Relaxed point defects in Ba3InScO5Cu2Te2 (C2/m)

Each is one defect in a periodic cell, named by the atoms that it adds and removes. Nearby atoms may have rearranged, and its site needn't be the most stable one. Unless it was free, the lattice is the bulk crystal's, which may come from another functional.

O in place of one Sc atom (Ba18Cu12In6O31Sc5Te12, charge -4, atomic moments summing to 0.7 μB), relaxed in r2SCAN:
84
Lattice="1.1562 -4.2683 -8.45 -1.1562 -8.5367 8.45 -14.6753 -6.4025 -0.1014" pbc="T T T"
O -1.489 -6.413 -6.681
Sc -1.132 -4.302 -6.673
O 0.781 -4.253 -6.551
In -11.82 -10.698 -6.299
O -11.566 -8.517 -6.133
Te -8.148 -10.706 -5.713
Cu -6.722 -8.534 -5.148
Ba -3.306 -6.404 -4.771
O -1.759 -8.56 -4.583
O -1.688 -4.278 -4.603
O -12.063 -10.658 -4.26
Ba -13.956 -12.588 -4.088
Ba -13.947 -8.741 -4.126
Ba -10.378 -12.552 -3.573
Ba -10.386 -8.77 -3.593
Cu -6.773 -10.673 -3.542
Cu -6.906 -6.406 -3.436
Te -5.339 -8.474 -2.922
Te -5.406 -4.262 -2.882
O -2.205 -10.669 -2.442
In -1.796 -8.567 -2.397
O -1.996 -6.433 -2.421
In -1.798 -4.269 -2.402
O 0.239 -8.827 -2.124
O 0.203 -4.271 -2.116
Sc -12.498 -15.056 -1.927
O -12.354 -13.081 -1.927
O -12.355 -8.261 -1.944
O -10.329 -10.657 -1.671
Te -8.75 -14.945 -1.465
Te -8.717 -6.412 -1.494
Te -8.054 -10.704 -1.283
Cu -7.037 -13.075 -0.939
Cu -7.07 -8.335 -0.917
Cu -7.241 -4.258 -0.927
Ba -4.071 -10.665 -0.525
Ba -3.895 -6.403 -0.498
Ba -3.918 -2.147 -0.527
O -2.434 -12.779 -0.319
Ba -14.47 -8.765 -0.276
O -2.356 -8.567 -0.291
O -2.327 -4.27 -0.273
Ba -14.467 -12.596 -0.232
Ba -0.105 -10.645 0.06
O -12.446 -14.99 0.183
Ba -10.887 -12.57 0.178
Ba -10.875 -8.764 0.166
O -12.379 -6.355 0.15
O -12.653 -10.676 0.387
Ba -10.768 -17.063 0.462
Cu -7.498 -14.95 0.813
Cu -7.467 -6.391 0.781
Cu -7.409 -10.689 1.262
Te -5.938 -12.862 1.424
Te -5.926 -8.493 1.415
Te -6.008 -4.263 1.352
O -2.588 -10.669 1.745
Sc -2.264 -8.532 1.825
O -2.602 -6.398 1.808
Sc -2.277 -4.244 1.862
O -0.352 -8.514 2.057
O -0.394 -4.314 2.205
In -12.952 -14.94 2.283
O -12.705 -12.828 2.325
O -12.672 -8.535 2.334
In -12.985 -10.645 2.413
Te -9.322 -14.904 2.748
Te -9.42 -10.609 2.856
Cu -7.849 -12.682 3.279
Cu -7.813 -8.568 3.296
Ba -4.419 -10.681 3.64
Ba -4.527 -6.386 3.653
O -2.852 -8.501 3.864
Ba -0.622 -6.426 4.137
O -13.082 -14.883 4.446
O -13.02 -10.739 4.502
Ba -11.356 -12.831 4.642
Cu -8.055 -10.634 5.091
Te -6.462 -8.587 5.519
O -3.148 -10.643 6.01
In -2.959 -8.506 6.049
O -0.93 -8.248 6.379
Sc -13.657 -14.824 6.489
O -13.097 -12.809 6.582

O in place of one In atom (Ba18Cu12In5O31Sc6Te12, charge -3), relaxed in r2SCAN:
84
Lattice="1.1562 -4.2683 -8.45 -1.1562 -8.5367 8.45 -14.6753 -6.4025 -0.1014" pbc="T T T"
Ba -9.813 -8.721 -7.9
O -1.416 -6.443 -6.634
Sc -1.169 -4.273 -6.61
O 0.684 -4.27 -6.349
O -9.519 -10.686 -5.797
Te -7.558 -10.623 -5.67
Cu -6.567 -8.303 -5.114
Ba -3.308 -6.412 -4.749
O -1.738 -8.574 -4.569
Ba -13.916 -8.739 -4.495
O -1.715 -4.274 -4.543
Ba -13.917 -12.598 -4.435
Ba -10.347 -12.619 -3.972
Ba -10.342 -8.726 -4.006
O -12.033 -10.673 -3.799
Cu -6.899 -6.388 -3.44
Cu -6.849 -10.75 -3.193
Te -5.427 -4.277 -2.857
Te -5.389 -8.532 -2.822
O -2.025 -10.677 -2.455
In -1.736 -8.542 -2.387
O -2.021 -6.405 -2.405
In -1.75 -4.254 -2.362
O -14.368 -14.949 -2.206
O 0.267 -4.304 -1.988
Sc -12.433 -14.94 -1.946
O -12.147 -12.818 -1.884
Sc -12.466 -10.632 -1.863
O -12.149 -8.531 -1.908
Te -8.745 -14.921 -1.496
Te -8.771 -10.631 -1.465
Te -8.762 -6.455 -1.539
Cu -7.278 -12.779 -0.938
Cu -7.251 -8.556 -0.907
Cu -7.315 -4.279 -0.931
Ba -3.876 -10.671 -0.517
Ba -3.954 -6.408 -0.528
Ba -3.904 -2.155 -0.49
O -2.272 -12.815 -0.298
O -2.306 -8.51 -0.283
O -2.359 -4.306 -0.275
O -12.553 -6.393 -0.052
Ba -0.019 -6.421 -0.063
Ba -14.539 -17.277 0.061
Ba -14.554 -8.328 0.112
O -12.419 -14.91 0.153
O -12.361 -10.684 0.224
Ba -10.768 -12.802 0.372
Ba -10.97 -8.331 0.586
Cu -7.363 -6.42 0.582
Cu -7.515 -14.94 0.775
Cu -7.489 -10.671 0.791
Te -5.994 -4.25 1.334
Te -6.011 -12.815 1.354
Te -5.973 -8.57 1.355
O -2.57 -10.645 1.8
Sc -2.302 -8.503 1.845
O -2.73 -6.406 1.786
Sc -2.292 -4.312 1.842
O -0.403 -8.297 2.122
O -0.391 -4.521 2.081
O -12.944 -16.911 2.262
In -12.995 -14.863 2.262
O -12.598 -12.801 2.327
In -12.998 -10.739 2.295
O -12.958 -8.692 2.307
Te -9.324 -14.91 2.727
Te -9.299 -10.633 2.75
Cu -7.82 -12.795 3.313
Cu -7.73 -8.655 3.41
Ba -4.495 -10.687 3.669
Ba -4.551 -6.406 3.689
O -2.953 -8.52 3.855
Ba -0.622 -6.392 4.28
O -12.961 -14.905 4.427
O -13.026 -10.7 4.483
Ba -11.361 -12.79 4.697
Cu -8.065 -10.697 5.036
Te -6.496 -8.601 5.672
O -3.248 -10.682 6.011
In -2.914 -8.565 6.029
O -0.867 -8.5 6.204
Sc -13.608 -14.97 6.412
O -13.288 -12.791 6.527

O in place of one In atom (Ba18Cu12In5O31Sc6Te12, charge -5), loosely relaxed in r2SCAN:
84
Lattice="1.1562 -4.2683 -8.45 -1.1562 -8.5367 8.45 -14.6753 -6.4025 -0.1014" pbc="T T T"
Ba -9.864 -8.842 -7.789
O -1.396 -6.435 -6.637
Sc -1.134 -4.278 -6.607
O 0.696 -4.282 -6.337
O -10.004 -10.635 -6.03
Te -7.246 -10.724 -5.331
Cu -6.42 -8.28 -5.138
Ba -3.292 -6.391 -4.763
O -1.778 -8.567 -4.579
Ba -13.923 -8.744 -4.467
O -1.687 -4.272 -4.543
Ba -13.893 -12.605 -4.401
Ba -10.304 -8.856 -4.159
Ba -10.298 -12.456 -4.144
O -12.134 -10.679 -3.782
Cu -6.89 -6.399 -3.423
Te -5.416 -4.272 -2.862
Cu -6.723 -10.696 -2.758
Te -5.279 -8.471 -2.793
O -1.977 -10.678 -2.479
In -1.75 -8.528 -2.407
O -2.018 -6.385 -2.413
In -1.738 -4.25 -2.361
O -14.366 -14.88 -2.288
Sc -12.429 -14.93 -1.965
O -12.15 -12.81 -1.874
O -12.168 -8.54 -1.908
O 0.255 -4.289 -1.895
Sc -12.46 -10.617 -1.827
Te -8.72 -14.871 -1.491
Te -8.699 -6.438 -1.451
Te -8.878 -10.566 -1.364
Cu -7.27 -12.635 -0.985
Cu -7.206 -8.586 -0.966
Cu -7.327 -4.239 -0.884
Ba -3.801 -10.697 -0.541
Ba -3.941 -6.374 -0.527
Ba -3.861 -2.137 -0.504
O -2.18 -12.821 -0.317
O -2.25 -8.501 -0.288
O -2.35 -4.29 -0.271
O -12.745 -6.392 -0.153
Ba -0.01 -6.431 -0.079
Ba -14.55 -17.275 0.051
O -12.504 -14.892 0.141
Ba -14.56 -8.358 0.101
O -12.376 -10.714 0.258
Ba -10.788 -12.831 0.385
Ba -11.008 -8.221 0.696
Cu -7.355 -6.408 0.734
Cu -7.508 -14.948 0.79
Cu -7.505 -10.622 0.868
Te -6.01 -12.8 1.32
Te -5.846 -8.618 1.254
Te -5.891 -4.19 1.297
O -2.537 -10.649 1.792
Sc -2.333 -8.481 1.847
O -2.785 -6.399 1.782
Sc -2.322 -4.325 1.847
O -0.425 -4.593 2.095
O -13.102 -16.886 2.233
O -0.449 -8.195 2.183
In -13.038 -14.847 2.269
In -13.023 -10.764 2.313
O -13.08 -8.72 2.294
O -12.56 -12.81 2.36
Te -9.306 -14.962 2.741
Te -9.339 -10.682 2.772
Cu -7.824 -12.812 3.306
Cu -7.525 -8.895 3.275
Ba -4.486 -10.706 3.649
Ba -4.684 -6.407 3.644
O -3.055 -8.519 3.814
Ba -0.685 -6.359 4.291
O -12.84 -14.954 4.413
O -12.99 -10.684 4.486
Ba -11.359 -12.812 4.731
Cu -8.063 -10.703 5.04
Te -6.446 -8.646 5.674
O -0.862 -8.592 5.935
O -3.247 -10.691 5.986
In -2.917 -8.572 5.98
Sc -13.637 -15.009 6.336
O -13.357 -12.799 6.474

O in place of one In atom (Ba18Cu12In5O31Sc6Te12, charge -4, atomic moments summing to 0.7 μB), loosely relaxed in r2SCAN:
84
Lattice="1.1562 -4.2683 -8.45 -1.1562 -8.5367 8.45 -14.6753 -6.4025 -0.1014" pbc="T T T"
Ba -9.825 -8.783 -7.847
O -1.405 -6.431 -6.642
Sc -1.161 -4.272 -6.614
O 0.683 -4.272 -6.349
O -9.756 -10.654 -5.899
Te -7.486 -10.712 -5.499
Cu -6.497 -8.346 -5.129
Ba -3.308 -6.396 -4.77
O -1.768 -8.567 -4.581
Ba -13.909 -8.739 -4.469
O -1.697 -4.267 -4.547
Ba -13.899 -12.595 -4.413
Ba -10.319 -8.768 -4.053
Ba -10.324 -12.561 -4.02
O -12.076 -10.672 -3.768
Cu -6.89 -6.398 -3.43
Cu -6.808 -10.669 -2.957
Te -5.419 -4.267 -2.871
Te -5.311 -8.484 -2.818
O -1.997 -10.676 -2.484
In -1.738 -8.53 -2.406
O -2.022 -6.388 -2.416
In -1.746 -4.247 -2.364
O -14.362 -14.902 -2.262
Sc -12.429 -14.938 -1.953
O -12.14 -12.814 -1.866
O -12.148 -8.537 -1.895
O 0.261 -4.296 -1.942
Sc -12.465 -10.624 -1.823
Te -8.748 -14.905 -1.485
Te -8.727 -6.446 -1.485
Te -8.846 -10.605 -1.385
Cu -7.28 -12.69 -1.002
Cu -7.213 -8.58 -0.967
Cu -7.308 -4.27 -0.918
Ba -3.839 -10.684 -0.545
Ba -3.949 -6.38 -0.529
Ba -3.893 -2.133 -0.506
O -2.225 -12.814 -0.315
O -2.275 -8.502 -0.296
O -2.347 -4.289 -0.275
O -12.633 -6.397 -0.098
Ba -0.014 -6.424 -0.068
Ba -14.529 -17.282 0.066
Ba -14.548 -8.347 0.111
O -12.463 -14.905 0.153
O -12.378 -10.707 0.261
Ba -10.774 -12.825 0.393
Ba -10.981 -8.284 0.646
Cu -7.349 -6.394 0.691
Cu -7.51 -14.944 0.787
Cu -7.508 -10.622 0.865
Te -6.018 -12.793 1.324
Te -5.885 -8.589 1.281
Te -5.921 -4.198 1.306
O -2.556 -10.648 1.786
Sc -2.316 -8.5 1.836
O -2.739 -6.401 1.782
Sc -2.311 -4.307 1.844
O -0.409 -4.542 2.099
O -0.423 -8.264 2.157
O -13.005 -16.893 2.256
In -13.013 -14.859 2.269
O -12.593 -12.813 2.35
In -13.011 -10.76 2.318
O -13.008 -8.722 2.312
Te -9.312 -14.961 2.743
Te -9.349 -10.686 2.772
Cu -7.826 -12.808 3.303
Cu -7.621 -8.823 3.274
Ba -4.495 -10.687 3.649
Ba -4.632 -6.4 3.652
O -3.002 -8.512 3.824
Ba -0.652 -6.38 4.285
O -12.903 -14.928 4.42
O -12.998 -10.701 4.491
Ba -11.354 -12.811 4.719
Cu -8.074 -10.694 5.04
Te -6.499 -8.599 5.637
O -3.253 -10.683 5.99
In -2.917 -8.566 5.996
O -0.863 -8.558 6.071
Sc -13.621 -14.993 6.374
O -13.322 -12.8 6.504

Te in place of one Ba atom (Ba17Cu12In6O30Sc6Te13, charge +2), relaxed in r2SCAN:
84
Lattice="1.1562 -4.2683 -8.45 -1.1562 -8.5367 8.45 -14.6753 -6.4025 -0.1014" pbc="T T T"
O -1.324 -6.42 -6.643
Sc -1.099 -4.281 -6.618
O 0.839 -4.272 -6.339
In -11.766 -10.668 -6.141
O -11.577 -8.504 -6.046
Te -8.111 -10.686 -5.71
Cu -6.658 -8.497 -5.168
Ba -3.369 -6.421 -4.782
O -1.653 -8.555 -4.567
O -1.627 -4.274 -4.571
Ba 0.493 -6.349 -4.254
Ba 0.488 -2.206 -4.234
O -11.841 -10.677 -3.986
Ba -10.093 -12.806 -3.794
Ba -10.098 -8.552 -3.774
Cu -6.878 -10.676 -3.43
Cu -6.869 -6.394 -3.422
Te -5.41 -8.533 -2.868
Te -5.381 -4.269 -2.864
O -1.972 -10.678 -2.43
In -1.748 -8.549 -2.393
O -1.915 -6.414 -2.41
In -1.77 -4.27 -2.4
O -14.312 -15.009 -2.253
O -14.345 -10.687 -2.239
O -12.144 -12.859 -2.013
Sc -12.418 -10.696 -1.983
Sc -12.417 -14.865 -1.886
O -12.16 -8.505 -1.945
Sc -12.418 -6.477 -1.853
Te -8.72 -14.995 -1.528
Te -8.681 -10.691 -1.474
Te -8.738 -6.366 -1.528
Cu -7.232 -12.878 -0.9
Cu -7.265 -8.505 -0.947
Cu -7.219 -4.278 -0.932
Ba -3.963 -10.673 -0.529
Ba -3.961 -6.411 -0.52
Ba -3.945 -2.138 -0.523
O -2.213 -12.807 -0.275
O -2.198 -8.539 -0.268
O -2.196 -4.278 -0.267
Ba -0.143 -6.38 -0.075
Ba -0.143 -10.697 0.037
Ba -0.086 -2.155 -0.003
O -12.416 -14.934 0.158
O -12.414 -10.775 0.152
O -12.423 -6.337 0.181
Ba -10.627 -12.816 0.405
Ba -10.69 -8.559 0.426
Ba -10.634 -17.07 0.453
Cu -7.463 -6.39 0.731
Cu -7.52 -14.941 0.788
Cu -7.5 -10.708 0.838
Te -6.026 -8.55 1.341
Te -5.994 -12.818 1.371
Te -6.005 -4.256 1.35
O -2.477 -10.664 1.801
Sc -2.242 -8.524 1.846
O -2.557 -6.406 1.804
Sc -2.25 -4.285 1.85
O -14.968 -14.836 2.054
In -12.906 -14.964 2.243
In -12.898 -10.675 2.22
O -0.295 -4.385 2.152
O -12.735 -8.576 2.356
O -12.498 -12.827 2.646
Te -9.323 -14.906 2.785
Te -9.334 -10.716 2.779
Cu -7.811 -12.806 3.326
Cu -7.811 -8.601 3.301
Ba -4.525 -10.661 3.662
Ba -4.583 -6.409 3.656
O -2.807 -8.529 3.881
Ba -0.834 -6.408 4.204
O -12.847 -14.599 4.497
O -12.84 -11.03 4.469
Te -11.928 -12.816 4.65
Cu -8.027 -10.675 5.02
Te -6.567 -8.542 5.591
O -3.071 -10.671 6.031
In -2.904 -8.54 6.055
O -15.471 -14.871 6.224
O -13.027 -12.802 6.327

Te in place of one Ba atom (Ba17Cu12In6O30Sc6Te13, charge -2), loosely relaxed in r2SCAN:
84
Lattice="1.1562 -4.2683 -8.45 -1.1562 -8.5367 8.45 -14.6753 -6.4025 -0.1014" pbc="T T T"
O -1.501 -6.369 -6.645
Sc -1.114 -4.272 -6.606
O 0.823 -4.291 -6.357
In -11.773 -10.668 -6.153
O -11.506 -8.539 -6.132
Te -8.139 -10.667 -5.654
Cu -6.507 -8.757 -4.99
Ba -3.362 -6.373 -4.759
O -1.684 -8.496 -4.555
O -1.685 -4.269 -4.561
Ba -14.069 -12.816 -4.3
O -11.872 -10.674 -3.977
Ba -10.216 -12.859 -3.785
Ba -10.233 -8.479 -3.792
Cu -6.853 -10.709 -3.372
Cu -6.681 -6.464 -3.259
Te -5.271 -8.595 -2.766
Te -5.337 -4.24 -2.806
O -1.93 -10.669 -2.403
In -1.76 -8.521 -2.383
O -2.013 -6.379 -2.419
In -1.749 -4.255 -2.381
O -14.356 -10.65 -2.172
O -14.382 -14.845 -2.131
Sc -12.43 -14.979 -1.961
O -12.115 -12.782 -1.882
Sc -12.416 -10.666 -1.927
O -12.085 -8.55 -1.878
Te -8.751 -15.027 -1.583
Te -8.689 -10.685 -1.47
Te -8.609 -6.446 -1.446
Cu -7.271 -12.863 -1.012
Cu -7.229 -4.298 -0.908
Cu -7.188 -8.559 -0.846
Ba -3.902 -10.677 -0.499
Ba -3.911 -6.366 -0.484
Ba -3.916 -2.114 -0.509
O -2.329 -12.806 -0.261
O -2.334 -8.513 -0.289
O -2.278 -4.241 -0.263
Ba -14.645 -17.078 -0.117
Ba -14.629 -8.536 -0.071
Ba -0.035 -6.419 -0.035
O -12.353 -14.937 0.173
O -12.378 -10.655 0.199
O -12.359 -6.418 0.209
Ba -10.782 -17.081 0.368
Ba -10.793 -12.82 0.448
Ba -10.731 -8.53 0.42
Cu -7.315 -14.881 0.53
Cu -7.453 -10.566 0.82
Cu -7.463 -6.446 0.852
Te -5.96 -12.74 1.3
Te -5.882 -8.496 1.409
Te -6.044 -4.232 1.406
O -2.597 -10.685 1.813
Sc -2.254 -8.554 1.823
O -2.486 -6.377 1.812
O -0.351 -8.743 1.901
Sc -2.252 -4.21 1.855
O -13.396 -12.74 2.084
O -0.373 -3.946 2.1
In -13.011 -14.89 2.314
In -12.992 -10.689 2.315
O -12.651 -8.531 2.323
Te -9.224 -10.63 2.747
Te -8.795 -15.03 2.761
Cu -7.619 -12.643 3.339
Cu -7.786 -8.514 3.285
Ba -4.488 -10.675 3.684
Ba -4.402 -6.397 3.692
Te -10.944 -13.679 3.803
O -2.758 -8.547 3.905
Ba -15.145 -12.783 4.149
Ba -0.613 -10.674 4.205
O -13.655 -15.071 4.448
O -13.225 -10.565 4.446
Cu -8.012 -10.641 5.02
Te -6.504 -8.531 5.575
O -3.166 -10.67 6.019
In -2.899 -8.54 6.085
Sc -13.656 -14.921 6.483
O -13.548 -12.818 6.604
O -0.92 -8.638 6.648

Te in place of one Ba atom (Ba17Cu12In6O30Sc6Te13, charge -4), loosely relaxed in r2SCAN:
84
Lattice="1.1562 -4.2683 -8.45 -1.1562 -8.5367 8.45 -14.6753 -6.4025 -0.1014" pbc="T T T"
O -1.486 -6.382 -6.663
Sc -1.12 -4.283 -6.625
O 0.83 -4.299 -6.325
In -11.743 -10.68 -6.125
O -11.488 -8.538 -6.13
Te -8.132 -10.664 -5.688
Cu -6.468 -8.705 -5.147
Ba -3.375 -6.386 -4.797
O -1.691 -4.273 -4.582
O -1.603 -8.512 -4.547
Ba 0.577 -6.399 -4.263
O -11.792 -10.68 -3.953
Ba -10.205 -12.96 -3.795
Ba -10.213 -8.404 -3.812
Cu -6.783 -10.682 -3.473
Cu -6.865 -6.491 -3.379
Te -5.416 -4.273 -2.925
Te -5.29 -8.57 -2.844
O -2 -6.378 -2.471
O -1.888 -10.679 -2.42
In -1.749 -8.522 -2.378
In -1.707 -4.253 -2.415
O -14.308 -10.658 -2.201
Sc -12.474 -14.925 -1.893
Sc -12.356 -10.694 -1.909
O -12.038 -12.781 -1.832
O -12.053 -8.574 -1.826
O 0.251 -8.433 -1.843
Te -8.632 -14.981 -1.512
Te -8.632 -10.68 -1.541
Te -8.655 -6.383 -1.455
Cu -7.19 -12.859 -0.947
Cu -7.206 -8.508 -0.906
Cu -7.156 -4.279 -0.871
Ba -3.907 -2.157 -0.553
Ba -3.872 -10.685 -0.529
Ba -3.877 -6.367 -0.541
O -2.259 -12.824 -0.279
O -2.318 -8.523 -0.288
O -2.212 -4.256 -0.299
Ba -14.631 -17.084 -0.063
Ba -0.046 -6.35 -0.076
Ba -14.534 -8.559 -0.049
O -12.37 -10.708 0.232
O -12.37 -6.447 0.222
O -12.304 -14.866 0.262
Ba -10.782 -17.04 0.382
Ba -10.717 -8.573 0.45
Ba -10.658 -12.814 0.509
Cu -7.249 -10.678 0.648
Cu -7.287 -14.918 0.697
Cu -7.443 -6.433 0.849
Te -5.842 -12.801 1.296
Te -5.803 -8.493 1.309
Te -5.827 -4.326 1.351
O -2.61 -10.704 1.789
Sc -2.222 -8.562 1.82
O -2.439 -6.389 1.793
Sc -2.217 -4.222 1.831
O -0.34 -8.89 2.003
O -0.338 -3.907 2.039
O -13.761 -12.802 2.086
O -12.635 -8.559 2.34
In -12.98 -14.783 2.378
In -12.976 -10.829 2.411
Te -8.9 -10.51 2.617
Te -8.937 -15.127 2.654
Cu -7.611 -8.368 3.238
Ba -4.52 -10.689 3.631
Ba -4.364 -6.405 3.658
Cu -8.764 -12.82 3.934
O -2.757 -8.557 3.889
Te -11.311 -12.793 3.991
Ba -0.582 -10.665 4.189
Ba -15.164 -12.787 4.265
O -13.491 -15.179 4.489
O -13.529 -10.439 4.52
Cu -7.974 -10.602 5.013
Te -6.438 -8.508 5.57
O -3.18 -10.686 5.968
In -2.888 -8.564 6.069
O -15.556 -15.082 6.444
Sc -13.618 -14.926 6.513
O -13.631 -12.8 6.695

Te in place of one Ba atom (Ba17Cu12In6O30Sc6Te13, charge +1, atomic moments summing to 0.8 μB), relaxed in r2SCAN:
84
Lattice="1.1562 -4.2683 -8.45 -1.1562 -8.5367 8.45 -14.6753 -6.4025 -0.1014" pbc="T T T"
O -1.34 -6.417 -6.648
Sc -1.11 -4.279 -6.623
O 0.819 -4.273 -6.33
In -11.769 -10.671 -6.143
O -11.583 -8.53 -6.053
Te -8.072 -10.688 -5.694
Cu -6.64 -8.497 -5.15
Ba -3.375 -6.419 -4.786
O -1.668 -8.553 -4.579
O -1.646 -4.272 -4.579
Ba 0.492 -6.343 -4.262
Ba 0.494 -2.208 -4.246
O -11.836 -10.68 -3.96
Ba -10.103 -12.816 -3.805
Ba -10.103 -8.547 -3.784
Cu -6.863 -10.681 -3.406
Cu -6.847 -6.396 -3.411
Te -5.391 -8.542 -2.856
Te -5.353 -4.265 -2.85
O -1.981 -10.677 -2.437
In -1.76 -8.548 -2.405
O -1.924 -6.412 -2.415
In -1.786 -4.267 -2.407
O -14.33 -15.009 -2.277
O -14.365 -10.685 -2.257
O -12.153 -12.855 -2.009
Sc -12.431 -10.695 -1.99
O -12.166 -8.509 -1.951
Sc -12.428 -14.865 -1.902
Sc -12.425 -6.481 -1.866
Te -8.707 -14.989 -1.524
Te -8.675 -10.692 -1.468
Te -8.716 -6.374 -1.52
Cu -7.233 -12.876 -0.898
Cu -7.257 -8.514 -0.932
Cu -7.215 -4.275 -0.928
Ba -3.961 -10.669 -0.526
Ba -3.964 -6.409 -0.518
Ba -3.944 -2.137 -0.522
O -2.209 -12.804 -0.279
O -2.197 -8.538 -0.274
O -2.201 -4.277 -0.271
Ba -0.141 -6.377 -0.087
Ba -0.11 -10.693 0.038
Ba -0.076 -2.156 -0.007
O -12.44 -14.967 0.114
O -12.425 -10.763 0.107
O -12.435 -6.329 0.145
Ba -10.658 -12.823 0.425
Ba -10.71 -8.554 0.435
Ba -10.651 -17.074 0.459
Cu -7.461 -6.391 0.749
Cu -7.516 -14.942 0.795
Cu -7.482 -10.69 0.852
Te -5.991 -8.542 1.345
Te -5.97 -12.812 1.36
Te -5.983 -4.259 1.351
O -2.49 -10.666 1.797
Sc -2.249 -8.531 1.838
O -2.553 -6.406 1.798
Sc -2.256 -4.279 1.842
O -0.309 -4.359 2.139
In -12.897 -14.969 2.237
In -12.89 -10.669 2.215
O -0.309 -8.46 2.151
O -12.739 -8.553 2.341
O -12.541 -12.821 2.653
Te -9.29 -14.907 2.799
Te -9.3 -10.727 2.793
Cu -7.779 -12.812 3.337
Cu -7.795 -8.621 3.298
Ba -4.532 -10.66 3.659
Ba -4.587 -6.407 3.65
O -2.82 -8.528 3.87
Ba -0.831 -6.407 4.183
O -12.848 -11.003 4.524
O -12.849 -14.624 4.551
Te -11.958 -12.815 4.671
Cu -8 -10.672 5.042
Te -6.544 -8.542 5.6
O -3.078 -10.667 6.024
In -2.91 -8.538 6.046
O -15.484 -14.867 6.203
O -13.025 -12.804 6.376

Te in place of one Ba atom (Ba17Cu12In6O30Sc6Te13, charge -3, atomic moments summing to 0.7 μB), loosely relaxed in r2SCAN:
84
Lattice="1.1562 -4.2683 -8.45 -1.1562 -8.5367 8.45 -14.6753 -6.4025 -0.1014" pbc="T T T"
O -1.484 -6.386 -6.662
Sc -1.112 -4.286 -6.622
O 0.836 -4.304 -6.326
In -11.746 -10.676 -6.13
O -11.484 -8.531 -6.136
Te -8.124 -10.635 -5.672
Cu -6.489 -8.65 -5.08
Ba -3.362 -6.391 -4.79
O -1.611 -8.511 -4.553
O -1.685 -4.279 -4.579
Ba -14.074 -12.817 -4.345
O -11.797 -10.677 -3.959
Ba -10.185 -12.925 -3.809
Ba -10.221 -8.408 -3.809
Cu -6.801 -10.665 -3.434
Cu -6.834 -6.524 -3.389
Te -5.427 -4.273 -2.896
Te -5.277 -8.572 -2.81
O -2.014 -6.381 -2.459
O -1.896 -10.676 -2.421
In -1.748 -8.521 -2.382
In -1.709 -4.261 -2.411
O -14.315 -10.667 -2.189
O -14.405 -14.835 -2.002
Sc -12.459 -14.939 -1.913
O -12.04 -12.787 -1.852
Sc -12.37 -10.688 -1.92
O -12.062 -8.57 -1.838
Te -8.671 -14.98 -1.499
Te -8.647 -10.679 -1.524
Te -8.646 -6.398 -1.467
Cu -7.199 -12.858 -0.95
Cu -7.212 -8.522 -0.89
Cu -7.184 -4.278 -0.872
Ba -3.867 -10.689 -0.52
Ba -3.891 -6.37 -0.53
Ba -3.901 -2.153 -0.55
O -2.255 -12.827 -0.279
O -2.318 -8.522 -0.291
O -2.234 -4.26 -0.297
Ba -14.638 -17.088 -0.083
Ba -14.565 -8.545 -0.065
Ba -0.053 -6.378 -0.059
O -12.308 -14.88 0.246
O -12.353 -10.705 0.229
O -12.376 -6.439 0.217
Ba -10.782 -17.063 0.373
Ba -10.721 -8.553 0.442
Ba -10.685 -12.801 0.49
Cu -7.29 -14.906 0.693
Cu -7.254 -10.691 0.675
Cu -7.453 -6.452 0.837
Te -5.844 -12.807 1.299
Te -5.818 -8.499 1.325
Te -5.893 -4.31 1.366
O -2.606 -10.706 1.796
Sc -2.231 -8.566 1.817
O -2.449 -6.389 1.794
Sc -2.218 -4.221 1.831
O -0.345 -8.867 1.983
O -0.338 -3.915 2.04
O -13.674 -12.794 2.102
O -12.631 -8.559 2.337
In -12.991 -14.819 2.359
In -12.975 -10.792 2.374
Te -8.937 -10.5 2.64
Te -8.96 -15.078 2.654
Cu -7.617 -8.37 3.266
Ba -4.511 -10.687 3.648
Ba -4.37 -6.405 3.663
Cu -8.676 -12.799 3.909
O -2.761 -8.557 3.888
Te -11.241 -12.915 3.985
Ba -15.191 -12.794 4.233
Ba -0.588 -10.664 4.187
O -13.496 -15.151 4.47
O -13.424 -10.495 4.49
Cu -7.998 -10.559 5.059
Te -6.44 -8.495 5.577
O -3.168 -10.689 5.978
In -2.89 -8.562 6.066
O -15.555 -15.067 6.435
Sc -13.619 -14.924 6.501
O -13.593 -12.803 6.662
